Crystal record: MnCu4S5 (I-4)

The starting structure is a guess, made by putting other elements into another crystal's structure, and relaxing or resizing it with learned potentials.

We optimised the atoms and lattice with plane-wave PBEsol in GPAW, keeping the symmetry. We then ran the hybrid HSE06 (VASP) on the result. For comparison we relaxed it with the machine-learned potential MACE-MPA-0.

Computing times, on virtual CPUs of a shared Intel Xeon server
Method | k-points | One run
PBEsol (GPAW) | 7×7×7 | 2.4 min on 8 CPUs
r2SCAN (GPAW) | 7×7×7 | 6.6 min on 8 CPUs
HSE06 (VASP) | 6×6×6 | not given
MACE-MPA-0 | n/a | under 1 s on 1 CPU
PBEsol+DMFT (w2dynamics) | 8×8×8 | not given
One run is the wall time to compute the 10-atom cell from scratch, at fixed geometry with those k-points, plus any analysis of its bands, orbitals and charges, which differs between methods. HSE06 (VASP) takes its exact exchange from every second k-point along each axis. DMFT's k-points and times are for primitive cells, which can have fewer atoms, and one run covers its bands and all the iterations of its loop.

The formation energy's elemental references include antiferromagnetic fcc Mn and the S8 molecule. HSE06 tends to make a metal's bands too wide and its moments too large, so a GGA is often nearer to measurement. The density of states is a broadened average over interpolated bands, and can be 20% or more from the value at the Fermi level itself. The spins were started parallel, and another order may lie lower. A review of the runs doubts the spin moment per atom from PBEsol (GPAW) and r2SCAN (GPAW), as the smearing may have much effect on the result.

The crystal is tetragonal (I-4). Its primitive cell in fractional coordinates:
a, b, c = 6.288, 6.288, 6.288 Å; α, β, γ = 99.61°, 99.61°, 131.77°
S 0.75 0.25 0.5
S 0.3324 0.0453 0.9028
S 0.5705 0.6676 0.7129
S 0.1424 0.4295 0.0972
S 0.9547 0.8576 0.2871
Mn 0 0 0
Cu 0.6008 0.8013 0.3995
Cu 0.7988 0.3992 0.2005
Cu 0.4017 0.2012 0.6005
Cu 0.1987 0.5983 0.7995

Property | Method and value
Formation energy (eV/atom) | PBEsol gives −0.342, MACE-MPA-0 gives −0.334
Spin moment per atom (μB) | PBEsol gives 0.10, HSE06 gives 0.10
Volume per atom (Å³) | PBEsol gives 16.93, MACE-MPA-0 gives 17.96
Bulk modulus (GPa) | MACE-MPA-0 gives 71
Density of states at E_F (states/eV per atom) | PBEsol gives 0.43, HSE06 gives 0.25

It has no band gap in PBEsol, and the states at the Fermi level are mainly Cu d, S p and Mn d. It has none in HSE06 either. Dynamical mean-field theory (PBEsol+DMFT in w2dynamics; U = 9.4 eV and J = 0.98 eV on Cu d; U = 6 eV and J = 0.76 eV on Mn d; a static U of 3 eV on S p) describes the paramagnet at 600 K. Such results depend on U and J, and some true Mott insulators stay metals. The paramagnet is a metal whose quasiparticles are damped, so its mass enhancement is rough. It has a mass enhancement of 2.7 and unscreened d moments of up to 1.5 μB.

At 0 K, MACE-MPA-0 finds no imaginary vibration in a supercell of 80 atoms.